Relaxed structures: F-43m AlAs(111)A on F-43m GaAs(111)B

4 cells of AlAs(111)A on 4 of GaAs(111)B, with [1-10] along [10-1]; the film is strained by −0.3% and −0.3% in the plane and +0.2% along its normal. The learned potential PET-MAD placed the film on the substrate, for up to three pairs of terminations. DFT then relaxed up to 6 Å on each side of the interface, with the rest of the substrate held and the rest of the film rigid, and the same atoms of each slab alone.

The interface (28 Al, 56 As and 28 Ga atoms), relaxed in r2SCAN+rVV10:
112
Lattice="7.9899 0 0 -3.9949 6.9194 0 0 0 57.6" pbc="T T F"
Ga 3.992 2.481 6.89
Ga -2.154 5.673 6.891
Ga 2.153 5.671 6.886
As -0.003 0.291 6.974
As -1.746 3.308 6.972
As 1.741 3.31 6.971
As 0 6.915 7.034
Ga 0.002 0.004 9.455
Ga -1.991 3.454 9.455
Ga 1.993 3.455 9.452
Ga 0.003 6.918 9.53
As 1.993 1.155 10.319
As 6.001 1.155 10.32
As 0.002 4.604 10.319
As 3.996 4.611 10.309
Ga 1.998 1.153 12.756
Ga 5.992 1.153 12.756
Ga 0 4.613 12.756
Ga 3.995 4.613 12.756
As 0 2.307 13.572
As 3.995 2.307 13.572
As -1.998 5.766 13.572
As 1.998 5.766 13.572
Ga 0 2.307 16.018
Ga 3.995 2.307 16.018
Ga -1.998 5.766 16.018
Ga 1.998 5.766 16.018
As 0 0 16.834
As 3.995 0 16.834
As -1.997 3.46 16.834
As 1.997 3.46 16.834
Ga 0 0 19.28
Ga 3.995 0 19.28
Ga -1.997 3.46 19.28
Ga 1.997 3.46 19.28
As 1.998 1.153 20.096
As 5.992 1.153 20.096
As 0 4.613 20.096
As 3.995 4.613 20.096
Ga 1.998 1.153 22.542
Ga 5.992 1.153 22.542
Ga 0 4.613 22.542
Ga 3.995 4.613 22.542
As 0 2.306 23.354
As 3.995 2.306 23.354
As -1.997 5.766 23.352
As 1.997 5.765 23.354
Ga -0.001 2.307 25.799
Ga 3.995 2.306 25.799
Ga -1.998 5.767 25.796
Ga 1.996 5.767 25.799
As -0.001 0 26.619
As 3.994 -0.001 26.62
As 1.997 3.459 26.618
As 5.991 3.46 26.619
Al 3.993 0 29.065
Al 7.985 0 29.065
Ga 1.995 3.459 29.067
Al 5.989 3.457 29.065
As 1.994 1.147 29.883
As 5.989 1.154 29.883
As -0.009 4.615 29.883
As 3.997 4.615 29.883
Al 1.99 1.154 32.333
Al 5.985 1.152 32.336
Al -0.005 4.613 32.333
Al 3.986 4.611 32.334
As -0.008 2.306 33.148
As 3.988 2.305 33.15
As -2.006 5.765 33.146
As 1.99 5.765 33.149
Al -0.012 2.305 35.599
Al 3.983 2.305 35.599
Al -2.009 5.765 35.599
Al 1.986 5.765 35.599
As 1.986 3.459 36.425
As 5.981 3.459 36.425
As -0.012 6.918 36.425
As 3.983 6.918 36.425
Al 1.986 3.459 38.879
Al 5.981 3.459 38.879
Al -0.012 6.918 38.879
Al 3.983 6.918 38.879
As 1.986 1.152 39.704
As 5.981 1.152 39.704
As -0.012 4.612 39.704
As 3.983 4.612 39.704
Al 1.986 1.152 42.159
Al 5.981 1.152 42.159
Al -0.012 4.612 42.159
Al 3.983 4.612 42.159
As -0.012 2.305 42.984
As 3.983 2.305 42.984
As -2.009 5.765 42.984
As 1.986 5.765 42.984
Al -0.012 2.305 45.439
Al 3.983 2.305 45.439
Al -2.009 5.765 45.439
Al 1.986 5.765 45.439
As 3.984 0 45.943
As 7.977 0.005 46.343
As 1.98 3.456 46.342
As 5.985 3.455 46.347
Al 3.979 0.001 48.244
Al 2.119 3.538 48.872
Al 5.831 3.549 48.878
Al 3.974 6.766 48.875
As 2.078 1.095 49.535
As 5.871 1.104 49.537
As -0.015 4.727 49.535
As 3.972 4.619 49.958
Al 3.978 -0.001 50.714

The strained slab of F-43m AlAs(111)A alone (28 Al and 28 As atoms), relaxed in r2SCAN+rVV10:
56
Lattice="7.9899 0 0 -3.9949 6.9194 0 0 0 34.56" pbc="T T F"
As 1.986 1.413 6.831
Al -1.995 3.634 6.81
As 0.252 4.458 6.826
As 3.756 4.478 6.832
Al -3.853 6.827 6.812
Al -0.158 6.816 6.81
As 5.981 1.15 6.894
Al 1.99 1.156 9.305
Al 0.002 4.603 9.302
Al 3.982 4.606 9.306
Al 5.985 1.15 9.409
As 0.002 2.308 10.19
As 3.976 2.309 10.19
As -2.004 5.762 10.181
As 1.99 5.751 10.19
Al -0.012 2.305 12.639
Al 3.983 2.305 12.639
Al -2.009 5.765 12.639
Al 1.986 5.765 12.639
As 1.986 3.459 13.465
As 5.981 3.459 13.465
As -0.012 6.918 13.465
As 3.983 6.918 13.465
Al 1.986 3.459 15.919
Al 5.981 3.459 15.919
Al -0.012 6.918 15.919
Al 3.983 6.918 15.919
As 1.986 1.152 16.744
As 5.981 1.152 16.744
As -0.012 4.612 16.744
As 3.983 4.612 16.744
Al 1.986 1.152 19.199
Al 5.981 1.152 19.199
Al -0.012 4.612 19.199
Al 3.983 4.612 19.199
As -0.012 2.305 20.024
As 3.983 2.305 20.024
As -2.009 5.765 20.024
As 1.986 5.765 20.024
Al -0.012 2.305 22.479
Al 3.983 2.305 22.479
Al -2.009 5.765 22.479
Al 1.986 5.765 22.479
As 3.984 0 22.983
As 7.977 0.005 23.383
As 1.98 3.456 23.382
As 5.985 3.455 23.387
Al 3.979 0.001 25.284
Al 2.119 3.538 25.912
Al 5.831 3.549 25.918
Al 3.974 6.766 25.915
As 2.078 1.095 26.575
As 5.871 1.104 26.577
As -0.015 4.727 26.575
As 3.972 4.619 26.998
Al 3.978 -0.001 27.754

The interface (28 Al, 56 As and 28 Ga atoms), relaxed in r2SCAN+rVV10:
112
Lattice="7.9899 0 0 -3.9949 6.9194 0 0 0 60.48" pbc="T T F"
As -2.003 5.761 7.584
Ga -2.003 3.704 9.142
Ga -3.782 6.794 9.15
Ga -0.223 6.79 9.153
As 5.984 1.148 9.671
Ga 1.994 3.463 10.026
As 1.994 1.129 10.29
As -0.03 4.619 10.291
As 4.017 4.624 10.294
Ga 5.992 1.155 12.388
Ga 1.997 1.166 12.712
Ga 0.011 4.606 12.712
Ga 3.985 4.607 12.715
As 0 2.307 13.446
As 3.995 2.307 13.446
As -1.998 5.766 13.446
As 1.998 5.766 13.446
Ga 0 2.307 15.893
Ga 3.995 2.307 15.893
Ga -1.998 5.766 15.893
Ga 1.998 5.766 15.893
As 0 0 16.708
As 3.995 0 16.708
As -1.997 3.46 16.708
As 1.997 3.46 16.708
Ga 0 0 19.154
Ga 3.995 0 19.154
Ga -1.997 3.46 19.154
Ga 1.997 3.46 19.154
As 1.998 1.153 19.97
As 5.992 1.153 19.97
As 0 4.613 19.97
As 3.995 4.613 19.97
Ga 1.998 1.153 22.416
Ga 5.992 1.153 22.416
Ga 0 4.613 22.416
Ga 3.995 4.613 22.416
As 0 2.307 23.232
As 3.995 2.307 23.232
As -1.998 5.766 23.232
As 1.998 5.766 23.232
Ga -0.003 2.31 25.677
Ga 3.994 2.308 25.677
Ga -2 5.771 25.677
Ga 1.995 5.768 25.676
As -0.001 0.003 26.49
As 3.993 0.001 26.489
As -2 3.464 26.488
As 1.995 3.46 26.486
Ga -0.002 0.004 28.934
Ga 3.993 0.002 28.934
Ga 1.994 3.463 28.932
Ga 5.989 3.461 28.933
As 1.995 1.157 29.758
As 5.99 1.155 29.757
As -0.003 4.613 29.757
As 3.991 4.616 29.756
Al 1.99 1.151 32.207
Al 5.985 1.152 32.204
Al -0.009 4.611 32.204
Al 3.986 4.613 32.203
As -0.01 2.304 33.017
As 3.986 2.306 33.017
As -2.007 5.763 33.018
As 1.988 5.765 33.017
Al -0.013 2.303 35.47
Al 3.981 2.304 35.471
Al -2.01 5.764 35.471
Al 1.985 5.764 35.471
As 1.984 3.457 36.285
As 5.979 3.457 36.285
As -0.013 6.917 36.285
As 3.982 6.917 36.285
Al 1.984 3.457 38.739
Al 5.979 3.457 38.739
Al -0.013 6.917 38.739
Al 3.982 6.917 38.739
As 1.984 1.15 39.565
As 5.979 1.15 39.565
As -0.013 4.61 39.565
As 3.982 4.61 39.565
Al 1.984 1.151 42.019
Al 5.979 1.151 42.019
Al -0.013 4.61 42.019
Al 3.982 4.61 42.019
As -0.013 2.304 42.844
As 3.982 2.304 42.844
As -2.011 5.763 42.844
As 1.984 5.763 42.844
Al -0.013 2.304 45.299
Al 3.982 2.304 45.299
Al -2.011 5.764 45.299
Al 1.984 5.764 45.299
As 1.984 3.457 46.124
As 5.979 3.457 46.124
As -0.013 6.917 46.124
As 3.982 6.917 46.124
Al 3.99 0.015 48.585
Al 7.95 0.013 48.585
Al 5.971 3.448 48.586
Al 1.978 3.465 48.579
As 1.975 1.136 49.407
As 5.971 1.16 49.381
As -0.04 4.628 49.406
As 3.993 4.63 49.411
Al 5.965 1.169 51.84
Al 1.97 1.661 51.811
Al 0.407 4.374 51.815
Al 3.535 4.377 51.816
As -0.073 2.289 52.893
As 4.015 2.289 52.896
As 1.969 5.837 52.895

The strained slab of F-43m AlAs(111)A alone (28 Al and 28 As atoms), relaxed in r2SCAN+rVV10:
56
Lattice="7.9899 0 0 -3.9949 6.9194 0 0 0 35.84" pbc="T T F"
As 5.988 3.449 6.652
Al 5.98 1.423 8.235
Al -0.251 4.47 8.235
Al 4.236 4.463 8.232
As 1.992 5.756 8.743
Al 1.978 1.154 9.174
As -0.042 2.319 9.393
As 4.003 2.31 9.38
As -2.006 5.742 9.379
Al 1.985 5.763 11.482
Al -0.002 2.297 11.808
Al 3.973 2.297 11.801
Al -2.009 5.774 11.801
As 1.984 3.457 12.551
As 5.979 3.457 12.551
As -0.013 6.917 12.551
As 3.982 6.917 12.551
Al 1.984 3.457 15.005
Al 5.979 3.457 15.005
Al -0.013 6.917 15.005
Al 3.982 6.917 15.005
As 1.984 1.15 15.831
As 5.979 1.15 15.831
As -0.013 4.61 15.831
As 3.982 4.61 15.831
Al 1.984 1.151 18.285
Al 5.979 1.151 18.285
Al -0.013 4.61 18.285
Al 3.982 4.61 18.285
As -0.013 2.304 19.11
As 3.982 2.304 19.11
As -2.011 5.763 19.11
As 1.984 5.763 19.11
Al -0.013 2.304 21.565
Al 3.982 2.304 21.565
Al -2.011 5.764 21.565
Al 1.984 5.764 21.565
As 1.984 3.457 22.39
As 5.979 3.457 22.39
As -0.013 6.917 22.39
As 3.982 6.917 22.39
Al 1.978 3.465 24.845
Al 3.99 0.015 24.851
Al 7.95 0.013 24.851
Al 5.971 3.448 24.852
As 5.971 1.16 25.647
As 1.975 1.136 25.673
As -0.04 4.628 25.672
As 3.993 4.63 25.677
Al 5.965 1.169 28.106
Al 1.97 1.661 28.077
Al 0.407 4.374 28.08
Al 3.535 4.377 28.082
As -0.073 2.289 29.159
As 4.015 2.289 29.162
As 1.969 5.837 29.161

The interface (28 Al, 56 As and 28 Ga atoms), relaxed in r2SCAN+rVV10:
112
Lattice="7.9899 0 0 -3.9949 6.9194 0 0 0 57.6" pbc="T T F"
Ga 3.992 2.481 6.814
Ga -2.154 5.673 6.815
Ga 2.153 5.671 6.81
As -0.003 0.291 6.898
As -1.746 3.308 6.897
As 1.741 3.31 6.895
As 0 6.915 6.958
Ga 0.002 0.004 9.379
Ga -1.991 3.454 9.379
Ga 1.993 3.455 9.377
Ga 0.003 6.918 9.454
As 1.993 1.155 10.244
As 6.001 1.155 10.245
As 0.002 4.604 10.244
As 3.996 4.611 10.234
Ga 1.998 1.153 12.681
Ga 5.992 1.153 12.681
Ga 0 4.613 12.681
Ga 3.995 4.613 12.681
As 0 2.307 13.496
As 3.995 2.307 13.496
As -1.998 5.766 13.496
As 1.998 5.766 13.496
Ga 0 2.307 15.943
Ga 3.995 2.307 15.943
Ga -1.998 5.766 15.943
Ga 1.998 5.766 15.943
As 0 0 16.758
As 3.995 0 16.758
As -1.997 3.46 16.758
As 1.997 3.46 16.758
Ga 0 0 19.204
Ga 3.995 0 19.204
Ga -1.997 3.46 19.204
Ga 1.997 3.46 19.204
As 1.998 1.153 20.02
As 5.992 1.153 20.02
As 0 4.613 20.02
As 3.995 4.613 20.02
Ga 1.998 1.153 22.466
Ga 5.992 1.153 22.466
Ga 0 4.613 22.466
Ga 3.995 4.613 22.466
As 0 2.275 23.146
As 3.994 2.278 23.295
As 1.987 5.804 23.332
As -1.99 5.797 23.364
Ga 0.043 2.137 25.528
Ga 4.019 2.17 25.767
Ga 2.062 5.901 25.818
Ga -2.01 5.917 25.888
As -1.942 3.442 26.165
As 1.988 3.439 26.18
As 0.008 0.067 26.903
As 4.011 0.026 27.037
Ga 1.029 4.143 28.221
As -1.232 3.148 28.401
Al -0.231 1.123 29.719
Al 3.885 0.789 29.782
Al -2.046 4.344 30.327
Al 1.934 4.502 30.402
As -2.203 6.766 30.684
As 3.896 3.121 30.847
As 1.921 6.864 30.869
As -0.014 3.221 31.18
Al 3.88 3.225 33.329
Al -2.117 6.734 33.259
Al 1.895 6.741 33.348
Al -0.106 3.237 33.527
As 1.89 2.099 34.19
As 5.885 2.099 34.19
As -0.108 5.559 34.19
As 3.887 5.559 34.19
Al 1.89 2.099 36.644
Al 5.885 2.099 36.644
Al -0.108 5.559 36.644
Al 3.887 5.559 36.644
As -0.108 0.946 37.47
As 3.887 0.946 37.47
As -2.105 4.406 37.47
As 1.89 4.406 37.47
Al -0.108 0.946 39.924
Al 3.887 0.946 39.924
Al -2.105 4.406 39.924
Al 1.89 4.406 39.924
As -0.108 3.252 40.749
As 3.887 3.252 40.749
As -2.105 6.712 40.749
As 1.89 6.712 40.749
Al -0.108 3.253 43.204
Al 3.887 3.253 43.204
Al -2.105 6.712 43.204
Al 1.89 6.712 43.204
As 1.89 2.099 44.029
As 5.885 2.099 44.029
As -0.108 5.559 44.029
As 3.887 5.559 44.029
Al 1.863 2.085 46.49
Al 5.888 2.087 46.491
Al -0.118 5.558 46.484
Al 3.876 5.575 46.49
As -0.12 0.944 47.286
As 3.876 0.965 47.316
As -2.134 4.392 47.311
As 1.898 4.39 47.312
Al 3.866 0.443 49.721
Al -0.131 0.944 49.745
Al 1.441 4.649 49.716
Al -1.69 4.651 49.72
As -0.125 3.194 50.798
As -2.176 6.736 50.8
As 1.919 6.734 50.801
